Relaxed structures from a DFT study of a single Ru adatom on V(110)

They can include metastable forms and reference structures, such as a clean host or a free molecule. Learned potentials proposed many of the starting structures, and made any amorphous part.

A clean slab (V64), relaxed in r2SCAN+rVV10 with the first 32 atoms held:
64
Lattice="10.3064 0 0 -3.4355 9.717 0 0 0 21.8" pbc="T T F"
V 0 0 2
V 2.577 0 2
V 5.153 0 2
V 7.73 0 2
V -0.859 2.429 2
V 1.718 2.429 2
V 4.294 2.429 2
V 6.871 2.429 2
V -1.718 4.859 2
V 0.859 4.859 2
V 3.435 4.859 2
V 6.012 4.859 2
V -2.577 7.288 2
V 0 7.288 2
V 2.577 7.288 2
V 5.153 7.288 2
V 0.859 1.215 4.104
V 3.436 1.215 4.104
V 6.012 1.215 4.104
V 8.589 1.215 4.104
V 0 3.644 4.104
V 2.577 3.644 4.104
V 5.153 3.644 4.104
V 7.73 3.644 4.104
V -0.859 6.073 4.104
V 1.718 6.073 4.104
V 4.294 6.073 4.104
V 6.871 6.073 4.104
V -1.718 8.502 4.104
V 0.859 8.502 4.104
V 3.436 8.502 4.104
V 6.012 8.502 4.104
V 0.013 0 6.205
V 7.746 0.006 6.203
V -0.842 2.435 6.203
V 1.73 2.429 6.205
V 4.294 2.412 6.203
V 6.875 2.417 6.205
V -1.713 4.847 6.205
V 6.012 4.841 6.203
V 0.875 4.864 6.203
V 3.448 4.858 6.205
V 0.004 7.276 6.205
V 2.593 7.294 6.203
V 5.166 7.288 6.205
V 7.73 7.27 6.203
V -0.859 9.699 6.203
V 1.722 9.705 6.205
V 3.451 1.22 8.247
V 8.588 1.198 8.247
V 0 3.627 8.247
V 5.169 3.65 8.247
V 1.718 6.056 8.247
V 6.887 6.079 8.247
V -1.702 8.508 8.247
V 3.435 8.486 8.247
V 0.874 1.215 8.276
V 6.016 1.201 8.276
V 2.591 3.644 8.276
V 7.734 3.63 8.276
V -0.855 6.059 8.276
V 4.309 6.074 8.276
V 0.863 8.488 8.276
V 6.027 8.503 8.276

A clean slab (V64), relaxed in PBEsol with the first 32 atoms held:
64
Lattice="10.2492 0 0 -3.4164 9.663 0 0 0 21.679" pbc="T T F"
V 0 0 1.989
V 2.562 0 1.989
V 5.125 0 1.989
V 7.687 0 1.989
V -0.854 2.416 1.989
V 1.708 2.416 1.989
V 4.271 2.416 1.989
V 6.833 2.416 1.989
V -1.708 4.832 1.989
V 0.854 4.832 1.989
V 3.416 4.832 1.989
V 5.979 4.832 1.989
V -2.562 7.247 1.989
V 0 7.247 1.989
V 2.562 7.247 1.989
V 5.125 7.247 1.989
V 0.854 1.208 4.081
V 3.416 1.208 4.081
V 5.979 1.208 4.081
V 8.541 1.208 4.081
V 0 3.624 4.081
V 2.562 3.624 4.081
V 5.125 3.624 4.081
V 7.687 3.624 4.081
V -0.854 6.039 4.081
V 1.708 6.039 4.081
V 4.27 6.039 4.081
V 6.833 6.039 4.081
V -1.708 8.455 4.081
V 0.854 8.455 4.081
V 3.416 8.455 4.081
V 5.979 8.455 4.081
V 0 0 6.157
V 2.562 0 6.157
V 5.125 0 6.157
V 7.687 0 6.157
V -0.854 2.416 6.157
V 1.708 2.416 6.157
V 4.271 2.416 6.157
V 6.833 2.416 6.157
V -1.708 4.832 6.157
V 0.854 4.832 6.157
V 3.416 4.832 6.157
V 5.979 4.832 6.157
V -2.562 7.247 6.157
V 0 7.247 6.157
V 2.562 7.247 6.157
V 5.125 7.247 6.157
V 0.854 1.208 8.131
V 3.416 1.208 8.131
V 5.979 1.208 8.131
V 8.541 1.208 8.131
V 0 3.624 8.131
V 2.562 3.624 8.131
V 5.125 3.624 8.131
V 7.687 3.624 8.131
V -0.854 6.039 8.131
V 1.708 6.039 8.131
V 4.27 6.039 8.131
V 6.833 6.039 8.131
V -1.708 8.455 8.131
V 0.854 8.455 8.131
V 3.416 8.455 8.131
V 5.979 8.455 8.131

A clean slab (V64), relaxed in RPBE with the first 32 atoms held:
64
Lattice="10.466 0 0 -3.4887 9.8675 0 0 0 22.1377" pbc="T T F"
V 0 0 2.031
V 2.616 0 2.031
V 5.233 0 2.031
V 7.85 0 2.031
V -0.872 2.467 2.031
V 1.744 2.467 2.031
V 4.361 2.467 2.031
V 6.977 2.467 2.031
V -1.744 4.934 2.031
V 0.872 4.934 2.031
V 3.489 4.934 2.031
V 6.105 4.934 2.031
V -2.616 7.401 2.031
V 0 7.401 2.031
V 2.617 7.401 2.031
V 5.233 7.401 2.031
V 0.872 1.233 4.167
V 3.489 1.233 4.167
V 6.105 1.233 4.167
V 8.722 1.233 4.167
V 0 3.7 4.167
V 2.616 3.7 4.167
V 5.233 3.7 4.167
V 7.85 3.7 4.167
V -0.872 6.167 4.167
V 1.744 6.167 4.167
V 4.361 6.167 4.167
V 6.977 6.167 4.167
V -1.744 8.634 4.167
V 0.872 8.634 4.167
V 3.489 8.634 4.167
V 6.105 8.634 4.167
V 0 0 6.289
V 2.617 0 6.289
V 5.233 0 6.289
V 7.85 0 6.289
V -0.872 2.467 6.289
V 1.744 2.467 6.289
V 4.361 2.467 6.289
V 6.977 2.467 6.289
V -1.745 4.934 6.289
V 0.872 4.934 6.289
V 3.489 4.934 6.289
V 6.105 4.934 6.289
V -2.616 7.401 6.289
V 0 7.4 6.289
V 2.617 7.401 6.289
V 5.233 7.4 6.289
V 0.871 1.231 8.297
V 3.49 1.235 8.297
V 6.104 1.231 8.297
V 8.723 1.235 8.297
V 0.001 3.702 8.297
V 2.615 3.698 8.297
V 5.234 3.702 8.297
V 7.848 3.698 8.297
V -0.874 6.165 8.297
V 1.746 6.169 8.297
V 4.359 6.165 8.297
V 6.979 6.169 8.297
V -1.743 8.636 8.297
V 0.871 8.632 8.297
V 3.49 8.636 8.297
V 6.104 8.632 8.297
